Relaxed structures from a DFT study of these cases:
- tricarbonyl(trimethylenemethane)ruthenium adsorbed on a full inhibitor layer of butylphosphonic acid (bound by BuPO3H2 + OH* → PC4H10O3* + H2O; 5.4 per nm²) on amorphous Al2O3 with 7.2 OH per nm²
- the reaction [C4H10O3P]* + Ru(tmm)(CO)3 → [C4H10O3P]Ru(tmm)(CO)2* + CO (Ru(tmm)(CO)3 = tricarbonyl(trimethylenemethane)ruthenium) at a full inhibitor layer of butylphosphonic acid (bound by BuPO3H2 + OH* → PC4H10O3* + H2O; 5.4 per nm²) on amorphous Al2O3 with 7.2 OH per nm²
- the reaction O-H* + Ru(tmm)(CO)3 → O-Ru(CO)3(tmm·H)* (Ru(tmm)(CO)3 = tricarbonyl(trimethylenemethane)ruthenium) at a full inhibitor layer of butylphosphonic acid (bound by BuPO3H2 + OH* → PC4H10O3* + H2O; 5.4 per nm²) on amorphous Al2O3 with 7.2 OH per nm²
- the reaction Ru(tmm)(CO)3 → Ru(tmm)(CO)2* + CO (Ru(tmm)(CO)3 = tricarbonyl(trimethylenemethane)ruthenium) at a full inhibitor layer of butylphosphonic acid (bound by BuPO3H2 + OH* → PC4H10O3* + H2O; 5.4 per nm²) on amorphous Al2O3 with 7.2 OH per nm²
- tricarbonyl(trimethylenemethane)ruthenium adsorbed on a full inhibitor layer of butylphosphonic acid (bound by BuPO3H2 + OH* → PC4H10O3* + H2O; 5.4 per nm²), less one molecule per cell, on amorphous Al2O3 with 7.2 OH per nm²
- the reaction [C4H10O3P]* + Ru(tmm)(CO)3 → [C4H10O3P]Ru(tmm)(CO)2* + CO (Ru(tmm)(CO)3 = tricarbonyl(trimethylenemethane)ruthenium) at a full inhibitor layer of butylphosphonic acid (bound by BuPO3H2 + OH* → PC4H10O3* + H2O; 5.4 per nm²), less one molecule per cell, on amorphous Al2O3 with 7.2 OH per nm²
- the reaction Ru(tmm)(CO)3 → Ru(tmm)(CO)2* + CO (Ru(tmm)(CO)3 = tricarbonyl(trimethylenemethane)ruthenium) at a full inhibitor layer of butylphosphonic acid (bound by BuPO3H2 + OH* → PC4H10O3* + H2O; 5.4 per nm²), less one molecule per cell, on amorphous Al2O3 with 7.2 OH per nm²
- the reaction O-H* + Ru(tmm)(CO)3 → O-Ru(CO)3(tmm·H)* (Ru(tmm)(CO)3 = tricarbonyl(trimethylenemethane)ruthenium) at a full inhibitor layer of butylphosphonic acid (bound by BuPO3H2 + OH* → PC4H10O3* + H2O; 5.4 per nm²), less one molecule per cell, on amorphous Al2O3 with 7.2 OH per nm²

They can include metastable forms and reference structures, such as a clean host or a free molecule. Learned potentials proposed many of the starting structures, and made any amorphous part.

A slab (Al36C27H65O74P5Ru), relaxed in r2SCAN+rVV10 with the first 52 atoms held:
208
Lattice="10.3634 0 0 -0.0736 10.699 0 0 0 35" pbc="T T F"
H 0.559 4.656 6
H 9.607 0.713 6.199
H 5.632 10.403 6.731
O 0.467 5.129 6.829
O 9.748 10.666 6.761
H 9.216 6.821 7.071
O 5.081 10.394 7.52
H 5.85 3.325 7.611
H 1.074 0.032 7.696
O 8.667 6.339 7.703
O 9.895 2.857 7.856
O 7.309 9.059 7.923
O 7.394 1.112 8.008
O 5.21 2.731 8.013
O 2.407 3.369 8.13
Al 9.449 4.684 8.081
Al 1.776 5.05 8.104
O 2.843 6.349 8.106
Al 8.641 10.293 8.097
O 1.708 0.529 8.281
Al 1.059 2.227 8.485
Al 5.694 1.061 8.626
O 7.882 4.029 8.639
O 9.609 8.793 8.656
Al 8.473 2.212 8.85
Al 5.698 9.097 8.78
Al 8.071 7.672 8.858
O 3.776 9.044 9.201
Al 3.864 3.176 9.336
O 0.419 4.942 9.326
O 9.387 0.712 9.424
Al 3.141 7.388 9.432
O 4.031 1.361 9.509
O 6.329 7.542 9.528
Al 2.936 10.63 9.5
O 5.972 10.427 9.972
Al 6.879 4.149 10.114
O 0.801 2.328 10.245
O 5.134 4.168 10.174
Al 10.305 8.272 10.16
O 1.593 7.613 10.329
O 9.011 7.104 10.36
O 7.605 2.534 10.503
O 2.728 4.054 10.619
Al 0.226 0.58 10.739
O 4.096 6.629 10.674
Al 0.954 4.024 10.781
O 1.936 10.629 10.955
O 7.274 5.504 11.122
Al 5.875 6.843 11.183
O 9.971 9.604 11.252
Al 4.009 4.947 11.604
Al 8.896 5.918 11.691
Al 5.801 10.265 11.701
O 10.027 4.471 11.899
Al 8.178 1.957 12.085
Al 1.993 7.263 12.08
O 6.202 8.531 12.173
O 9.84 1.378 12.285
O 4.345 0.217 12.387
O 7.118 0.557 12.549
O 2.455 5.599 12.524
O 5.264 5.903 12.649
O 0.281 7.435 12.645
O 4.552 3.467 12.661
Al 2.48 10.372 12.671
Al 10.056 9.137 12.899
O 2.746 8.545 13.064
Al 4.035 1.858 13.18
O 7.663 3.22 13.259
O 2.351 1.47 13.377
O 0.844 10.264 13.445
O 8.658 5.861 13.453
Al 9.61 4.311 13.727
Al 5.991 3.559 13.798
Al 6.975 8.61 13.792
O 8.702 8.61 13.837
Al 0.557 1.302 13.912
Al 2.242 5.248 14.246
Al 6.808 0.842 14.303
O 5.418 1.907 14.343
Al 9.843 6.938 14.329
Al 5.094 6.123 14.362
O 10.056 2.796 14.541
O 0.544 5.417 14.463
O 3.403 6.548 14.728
O 6.156 9.918 14.712
O 6.341 7.296 14.768
O 2.892 3.792 14.988
Al 2.623 8.172 14.975
O 5.758 4.705 15.095
O 0.832 8.049 15.122
O 8.131 1.145 15.304
O 3.341 9.869 15.255
O 0.705 0.563 15.645
H 6.807 7.092 15.6
H 2.675 10.522 15.559
O 8.998 6.921 15.916
Al 8.777 2.655 16.027
H 0.487 8.29 15.991
Al 4.989 9.936 16.041
H 8.459 10.551 16.233
O 9.151 4.444 16.275
O 2.859 1.786 16.518
P 3.097 3.317 16.452
H 3.786 1.333 16.782
H 6.561 2.283 16.839
O 7.104 3.079 16.758
P 8.712 5.782 16.892
O 2.832 7.811 16.858
O 5.229 8.447 16.873
O 9.095 10.121 16.889
P 10.332 0.486 16.969
O 4.995 0.637 17.012
O 4.482 3.479 16.995
Al 5.906 4.552 17.118
H 2.065 5.291 17.071
H 0.93 3.943 17.179
O 7.226 5.796 17.217
O 9.758 1.863 17.345
O 4.654 6.044 17.28
C 1.946 4.26 17.428
P 4.193 7.466 17.498
H 5.316 0.928 17.918
H 1.261 9.509 17.858
H 0.327 6.274 18.097
C 0.954 10.497 18.228
H 1.933 0.405 18.266
C 9.626 6.28 18.352
H 9.343 7.339 18.432
C 2.214 4.19 18.927
H 1.12 2.358 18.962
O 5.963 4.178 19.025
H 3.239 4.509 19.14
H 6.314 8.217 19.06
C 4.18 7.917 19.221
H 3.797 8.944 19.248
O 5.709 1.59 19.256
H 2.835 2.166 19.305
H 1.553 4.904 19.426
C 1.962 2.8 19.498
H 9.785 9.749 19.556
C 0.328 10.36 19.616
H 9.71 4.557 19.656
C 9.358 5.594 19.683
H 3.477 7.298 19.783
C 5.594 7.873 19.81
P 6.014 2.918 19.872
H 8.276 5.552 19.852
H 0.089 0.642 19.988
H 5.862 6.835 20.031
H 8.362 2.806 20.053
H 1.562 8.718 20.219
H 2.259 10.29 20.549
H 0.75 6.408 20.636
C 1.32 9.722 20.583
C 7.554 2.859 20.79
C 10.032 6.363 20.817
H 9.681 7.399 20.773
H 5.449 9.779 20.762
H 7.842 9.151 20.878
C 1.651 2.849 20.979
C 5.724 8.754 21.044
O 4.889 3.101 21.074
H 0.663 3.282 21.146
H 7.8 0.763 21.227
H 4.48 2.228 21.219
H 3.849 5.845 21.228
H 7.658 3.811 21.319
H 1.661 1.861 21.445
H 2.372 3.476 21.504
C 7.134 8.753 21.61
C 7.634 1.692 21.778
H 6.279 5.779 21.771
H 5.011 8.428 21.808
H 7.454 7.742 21.871
C 0.82 9.644 22.015
H 10.218 9.133 22.068
C 9.771 5.8 22.205
H 6.675 1.576 22.295
H 9.696 1.977 22.326
H 10.183 4.796 22.322
C 3.634 5.829 22.29
H 8.701 5.741 22.406
H 0.685 10.639 22.445
C 4.071 0.601 22.504
H 7.204 9.365 22.51
H 2.607 6.007 22.588
H 1.519 9.098 22.652
C 8.725 1.896 22.825
C 6.004 5.716 22.818
H 10.217 6.432 22.976
Ru 4.606 4.031 23.235
C 4.686 6.091 23.212
H 8.559 2.858 23.323
H 8.909 10.522 23.41
O 3.926 10.584 23.37
H 6.806 5.818 23.539
C 3.051 3.143 23.814
C 8.774 0.789 23.869
O 2.085 2.712 24.274
H 7.825 0.711 24.401
C 5.73 3.054 24.376
H 9.554 0.982 24.608
C 4.373 5.697 24.569
H 3.361 5.844 24.929
O 6.375 2.59 25.21
H 5.147 5.782 25.323

A slab (Al36C26H65O73P5Ru), relaxed in r2SCAN+rVV10 with the first 52 atoms held:
206
Lattice="10.3634 0 0 -0.0736 10.699 0 0 0 35" pbc="T T F"
H 0.559 4.656 6
H 9.607 0.713 6.199
H 5.632 10.403 6.731
O 0.467 5.129 6.829
O 9.748 10.666 6.761
H 9.216 6.821 7.071
O 5.081 10.394 7.52
H 5.85 3.325 7.611
H 1.074 0.032 7.696
O 8.667 6.339 7.703
O 9.895 2.857 7.856
O 7.309 9.059 7.923
O 7.394 1.112 8.008
O 5.21 2.731 8.013
O 2.407 3.369 8.13
Al 9.449 4.684 8.081
Al 1.776 5.05 8.104
O 2.843 6.349 8.106
Al 8.641 10.293 8.097
O 1.708 0.529 8.281
Al 1.059 2.227 8.485
Al 5.694 1.061 8.626
O 7.882 4.029 8.639
O 9.609 8.793 8.656
Al 8.473 2.212 8.85
Al 5.698 9.097 8.78
Al 8.071 7.672 8.858
O 3.776 9.044 9.201
Al 3.864 3.176 9.336
O 0.419 4.942 9.326
O 9.387 0.712 9.424
Al 3.141 7.388 9.432
O 4.031 1.361 9.509
O 6.329 7.542 9.528
Al 2.936 10.63 9.5
O 5.972 10.427 9.972
Al 6.879 4.149 10.114
O 0.801 2.328 10.245
O 5.134 4.168 10.174
Al 10.305 8.272 10.16
O 1.593 7.613 10.329
O 9.011 7.104 10.36
O 7.605 2.534 10.503
O 2.728 4.054 10.619
Al 0.226 0.58 10.739
O 4.096 6.629 10.674
Al 0.954 4.024 10.781
O 1.936 10.629 10.955
O 7.274 5.504 11.122
Al 5.875 6.843 11.183
O 9.971 9.604 11.252
Al 4.009 4.947 11.604
Al 8.896 5.919 11.691
Al 5.805 10.26 11.701
O 10.025 4.473 11.897
Al 8.18 1.955 12.084
Al 1.994 7.264 12.079
O 6.205 8.526 12.18
O 9.842 1.378 12.284
O 4.347 0.213 12.384
O 7.12 0.555 12.549
O 2.453 5.598 12.521
O 5.264 5.904 12.65
O 0.282 7.437 12.644
O 4.552 3.466 12.659
Al 2.481 10.372 12.67
Al 10.054 9.138 12.9
O 2.749 8.547 13.062
Al 4.04 1.854 13.176
O 7.672 3.225 13.255
O 2.355 1.468 13.38
O 0.844 10.265 13.445
O 8.656 5.864 13.454
Al 9.604 4.308 13.722
Al 5.996 3.556 13.788
Al 6.973 8.598 13.804
O 8.701 8.606 13.839
Al 0.56 1.301 13.914
Al 2.237 5.248 14.243
Al 6.811 0.832 14.303
O 5.427 1.904 14.334
Al 9.85 6.937 14.325
Al 5.087 6.12 14.363
O 10.058 2.796 14.539
O 0.54 5.412 14.456
O 3.397 6.547 14.722
O 6.158 9.912 14.721
O 6.323 7.299 14.794
O 2.879 3.795 14.999
Al 2.629 8.174 14.972
O 5.753 4.698 15.083
O 0.84 8.051 15.115
O 8.144 1.136 15.29
O 3.353 9.868 15.262
O 0.714 0.567 15.648
H 6.774 7.079 15.632
H 2.683 10.519 15.562
O 9.039 6.924 15.925
Al 8.782 2.649 16.019
H 0.497 8.267 15.992
Al 4.998 9.94 16.058
H 8.469 10.546 16.221
O 9.157 4.439 16.281
O 2.86 1.792 16.536
P 3.09 3.325 16.463
O 7.102 3.072 16.724
H 3.795 1.348 16.772
H 6.547 2.282 16.788
P 8.719 5.782 16.885
O 2.837 7.814 16.853
O 5.227 8.477 16.937
O 9.1 10.117 16.882
P 10.336 0.482 16.969
O 5.031 0.671 16.987
O 4.475 3.494 17
Al 5.913 4.555 17.084
H 2.042 5.291 17.083
H 0.92 3.935 17.193
O 7.223 5.813 17.162
O 4.666 6.052 17.233
O 9.757 1.859 17.344
C 1.932 4.261 17.443
P 4.191 7.46 17.503
H 5.297 0.96 17.911
H 1.265 9.509 17.856
H 0.3 6.264 18.151
C 0.953 10.492 18.231
H 1.93 0.402 18.276
C 9.592 6.263 18.375
H 9.304 7.32 18.462
C 2.194 4.202 18.944
H 1.114 2.361 18.987
O 6.01 4.202 18.974
H 6.259 8.203 19.142
H 3.214 4.537 19.157
C 4.135 7.827 19.245
O 5.547 1.66 19.272
H 2.821 2.175 19.321
H 3.706 8.832 19.317
H 1.522 4.912 19.435
C 1.95 2.812 19.523
H 9.777 9.734 19.551
C 0.324 10.34 19.618
H 9.651 4.523 19.654
C 9.281 5.553 19.684
H 8.195 5.491 19.806
H 3.449 7.148 19.759
P 5.971 2.967 19.859
C 5.536 7.817 19.867
H 0.088 0.62 20.001
H 8.306 2.79 20.052
H 5.837 6.783 20.069
H 1.548 8.685 20.197
H 2.258 10.248 20.549
C 1.315 9.687 20.576
H 0.619 6.355 20.748
C 7.494 2.835 20.786
H 9.546 7.348 20.807
H 4.097 2.751 20.91
C 9.891 6.311 20.861
H 5.291 9.694 20.867
C 1.625 2.85 21.007
H 7.711 9.166 20.987
O 4.891 3.276 21.076
C 5.609 8.676 21.122
H 7.645 0.72 21.158
H 0.63 3.271 21.162
H 7.614 3.771 21.341
H 1.637 1.859 21.464
H 2.315 3.488 21.565
H 3.49 5.855 21.562
C 7.548 1.64 21.74
C 7.013 8.719 21.701
H 7.379 7.718 21.937
H 4.903 8.304 21.873
H 5.916 6.071 22.045
C 0.825 9.59 22.011
H 10.233 9.064 22.067
H 9.644 1.794 22.188
C 9.544 5.735 22.225
H 6.603 1.558 22.288
H 9.941 4.726 22.354
H 8.462 5.679 22.364
H 0.683 10.579 22.451
C 3.326 5.661 22.617
H 1.54 9.05 22.635
H 7.048 9.309 22.616
C 8.696 1.769 22.736
H 2.296 5.643 22.955
H 9.948 6.355 23.028
C 5.702 5.864 23.086
H 8.614 2.737 23.243
Ru 4.612 3.938 23.337
H 8.824 10.388 23.316
C 4.357 5.974 23.545
C 8.734 0.661 23.779
C 3.282 2.688 23.806
H 6.509 6.029 23.789
O 2.448 1.994 24.197
H 7.798 0.618 24.336
C 5.932 3.105 24.372
H 9.54 0.828 24.496
C 4.157 5.387 24.852
O 6.681 2.733 25.166
H 3.148 5.326 25.241
H 4.933 5.513 25.598
